Relaxed point defects in In3ScS6 (I41/amd)

Each is one defect in a periodic cell, named by the atoms that it adds and removes. Nearby atoms may have rearranged, and its site needn't be the most stable one. Unless it was free, the lattice is the bulk crystal's, which may come from another functional.

In in place of one S atom (In25S47Sc8, charge +2, atomic moments summing to 0.6 μB), loosely relaxed in r2SCAN+rVV10:
80
Lattice="-7.5542 -7.5542 0 7.5542 -7.5542 0 -3.7771 -3.7771 16.3877" pbc="T T T"
Sc 0.004 -15.096 0.001
S -1.791 -13.212 0.017
Sc 0.004 -11.316 0.009
In -3.773 -9.394 1.468
In 3.772 -9.395 1.466
S 0.004 -3.798 2.545
S 0.008 -15.056 2.582
S 0.008 -11.369 2.58
S -0.003 -7.479 2.557
In -1.735 -5.629 2.624
In 1.737 -5.639 2.633
In -1.715 -13.215 2.69
In 1.73 -13.217 2.674
S -3.739 -11.458 2.811
S -3.807 -3.903 2.81
S -3.766 -7.356 2.857
S 3.771 -7.359 2.86
S -2.082 -5.584 5.255
S 2.087 -5.585 5.259
S -2.064 -13.163 5.367
In -3.805 -11.178 5.406
In 3.807 -11.182 5.407
S -5.488 -5.61 5.363
In -3.765 -7.625 5.494
In 3.767 -7.627 5.497
S -5.553 -9.399 5.622
S 5.554 -9.401 5.623
S -1.895 -9.388 5.771
S 1.898 -9.39 5.768
In 0 -5.39 6.593
In 0.003 -13.212 6.687
In 0.006 -8.14 6.939
Sc -1.868 -16.949 8.202
S -3.924 -11.39 8.164
S -7.547 -11.159 8.219
Sc -5.677 -9.389 8.202
S -3.654 -7.706 8.209
S 3.66 -7.71 8.212
S -7.552 -7.61 8.2
S -3.626 -3.839 8.165
S 0.003 -11.286 8.265
Sc -2.089 -9.773 8.408
Sc 2.096 -9.775 8.412
In -3.796 -13.33 9.749
In -3.758 -5.778 9.751
S -9.396 -9.422 10.753
S -5.702 -9.424 10.755
S -1.83 -9.422 10.849
In -7.55 -11.143 10.946
S 1.836 -9.425 10.852
In -7.548 -7.698 10.938
S -5.888 -13.248 11.02
S -1.715 -13.213 11.037
S 1.717 -13.211 11.041
In 0.001 -11.189 11.011
S -1.663 -5.689 11.018
In 0.003 -7.725 11.124
S 0 -14.924 13.55
S -7.554 -11.492 13.543
S -0.001 -11.518 13.583
S 0 -7.362 13.644
In -5.499 -13.195 13.707
In -2.063 -13.239 13.698
In -5.498 -5.666 13.709
In -2.056 -5.627 13.698
S -3.8 -15.058 13.816
S -3.767 -11.374 13.789
S -3.756 -7.488 13.796
S -3.789 -3.806 13.805
In 0.019 -9.46 14.934
In -7.564 -9.428 14.9
S -1.977 -16.986 16.386
S -5.569 -13.199 16.381
S -1.98 -13.206 16.375
Sc -3.774 -11.322 16.375
S -5.568 -9.424 16.358
S -1.978 -9.432 16.374
Sc -3.767 -7.53 16.371
S -5.573 -5.65 16.384
S -1.973 -5.639 16.378

In in place of one S atom (In25S47Sc8, charge +4, atomic moments summing to 0.6 μB), relaxed in r2SCAN+rVV10:
80
Lattice="-7.5542 -7.5542 0 7.5542 -7.5542 0 -3.7771 -3.7771 16.3877" pbc="T T T"
S 1.807 -13.224 0.031
Sc 0.005 -11.326 0.039
S -1.784 -9.424 0.034
S 1.795 -9.427 0.019
Sc -7.552 -7.556 0.041
S -1.792 -1.898 0.045
S -1.796 -13.226 0.061
S -1.771 -5.661 0.091
S 1.77 -5.665 0.11
S 1.791 -1.895 0.051
In -3.767 -9.432 1.493
In 3.768 -9.434 1.491
S 0.007 -15.087 2.627
S 0.008 -11.381 2.624
S 0.003 -7.501 2.635
In -1.699 -13.241 2.709
In 1.717 -13.24 2.682
In 1.84 -5.652 2.729
In -1.834 -5.648 2.719
S 0.003 -3.828 2.764
S -3.728 -11.491 2.867
S -3.787 -7.408 2.916
S 3.795 -7.412 2.919
S -3.818 -3.937 2.866
In -0.002 -7.748 5.172
S -2.026 -13.241 5.399
S -5.525 -5.683 5.39
S -1.862 -5.671 5.387
S 1.867 -5.671 5.392
In -0.002 -3.664 5.419
In -3.773 -11.312 5.469
In 3.778 -11.314 5.473
In -3.781 -7.593 5.537
In 3.779 -7.598 5.539
S -5.581 -9.522 5.663
S 5.583 -9.521 5.67
S -1.956 -9.402 5.759
S 1.955 -9.404 5.765
In 0.006 -13.228 6.815
S -7.551 -11.276 8.09
S -3.868 -11.394 8.191
S 0.004 -11.179 8.234
S -3.763 -7.732 8.184
S 3.769 -7.734 8.188
S -3.681 -3.837 8.196
Sc -9.356 -9.514 8.337
Sc -5.746 -9.514 8.33
S -7.55 -7.653 8.264
Sc -2.105 -9.701 8.356
Sc 2.109 -9.699 8.366
In -3.784 -13.359 9.756
In -3.766 -5.805 9.758
S -9.393 -9.484 10.843
S -5.691 -9.487 10.834
S -1.818 -9.408 10.791
S 1.807 -9.406 10.8
In -7.544 -11.202 10.933
S -5.876 -13.265 11.039
In -0.003 -11.214 10.969
In -7.539 -7.74 10.996
S -1.705 -13.247 11.056
S 1.714 -13.241 11.067
S -1.682 -5.708 11.052
In -0.009 -7.724 11.22
S 0.021 -14.946 13.607
S -7.535 -11.515 13.579
S -0.017 -11.508 13.583
In -2.039 -13.25 13.711
In -5.505 -13.2 13.726
S -0.018 -7.383 13.717
In -5.515 -5.666 13.732
In -2.049 -5.62 13.736
S -3.798 -15.046 13.848
S -3.757 -11.359 13.8
S -3.757 -7.509 13.848
S -3.796 -3.826 13.852
In -7.537 -9.459 14.949
In -0.008 -9.496 15
Sc -3.777 -11.345 16.285
Sc -3.775 -7.528 16.334

In in place of one S atom (In25S47Sc8, charge -2, atomic moments summing to 0.6 μB), loosely relaxed in r2SCAN+rVV10:
80
Lattice="-7.5542 -7.5542 0 7.5542 -7.5542 0 -3.7771 -3.7771 16.3877" pbc="T T T"
S -1.817 -13.258 0.041
Sc 0.029 -11.404 0.015
S -1.794 -9.511 0.046
Sc -0.019 -3.842 0.016
S 1.795 -1.943 0.047
S 1.745 -13.352 0.134
S 1.809 -9.514 0.053
Sc 0.036 -7.647 0.096
S -1.745 -5.801 0.132
S 1.806 -5.714 0.064
S -1.783 -1.954 0.099
Sc -0.044 -0.079 0.088
In -3.78 -9.454 1.514
In 3.783 -9.465 1.529
S -0.017 -11.415 2.612
S 0.021 -3.868 2.62
S -0.038 -15.12 2.665
In -1.735 -13.254 2.718
In 1.693 -13.275 2.75
S 0.029 -7.574 2.67
In -1.699 -5.719 2.743
In 1.73 -5.706 2.727
S -3.776 -11.527 2.837
S -3.783 -3.998 2.834
S -3.784 -7.407 2.871
S 3.778 -7.393 2.865
S -2.058 -13.207 5.365
In -3.773 -11.137 5.43
In 3.776 -11.135 5.415
S -5.5 -5.654 5.374
S -2.079 -5.657 5.353
S 2.083 -5.651 5.357
In -3.796 -7.701 5.512
In 3.793 -7.692 5.516
S -5.632 -9.426 5.584
S -1.93 -9.405 5.579
S 1.932 -9.406 5.579
S 5.628 -9.421 5.577
In -0.007 -13.199 6.726
In 0 -5.638 6.652
S -3.765 -11.203 8.062
S 0.002 -11.181 8.14
S 3.77 -11.214 8.052
Sc -1.887 -9.391 8.147
S 0.009 -7.603 8.147
S -7.55 -11.255 8.156
Sc -5.664 -9.445 8.177
Sc 1.901 -9.398 8.151
S -7.557 -7.633 8.212
S -3.778 -7.602 8.172
S 3.785 -7.599 8.176
Sc -1.889 -1.899 8.168
In -3.827 -13.104 9.629
In -3.739 -5.555 9.631
S -9.489 -9.607 10.637
S -5.644 -9.593 10.653
S -1.847 -9.377 10.689
S 1.844 -9.38 10.693
In -7.576 -7.765 10.843
S -1.79 -13.062 10.907
S 1.772 -13.074 10.896
In -7.563 -11.19 10.911
In -0.006 -11.116 10.861
In -0.001 -7.672 10.863
S -5.843 -13.22 11.024
S -1.715 -5.67 11.021
In 0.04 -14.919 13.517
S -0.022 -11.269 13.479
S 0.014 -7.37 13.535
In -2.078 -13.044 13.579
S -7.554 -11.592 13.578
In -5.476 -5.546 13.595
In -5.529 -13.239 13.716
In -2.016 -5.689 13.718
S -3.774 -15.049 13.862
S -3.848 -11.351 13.893
S -3.708 -7.532 13.877
S -3.726 -3.823 13.889
In -0.02 -9.363 14.93
In -7.557 -9.538 15.028
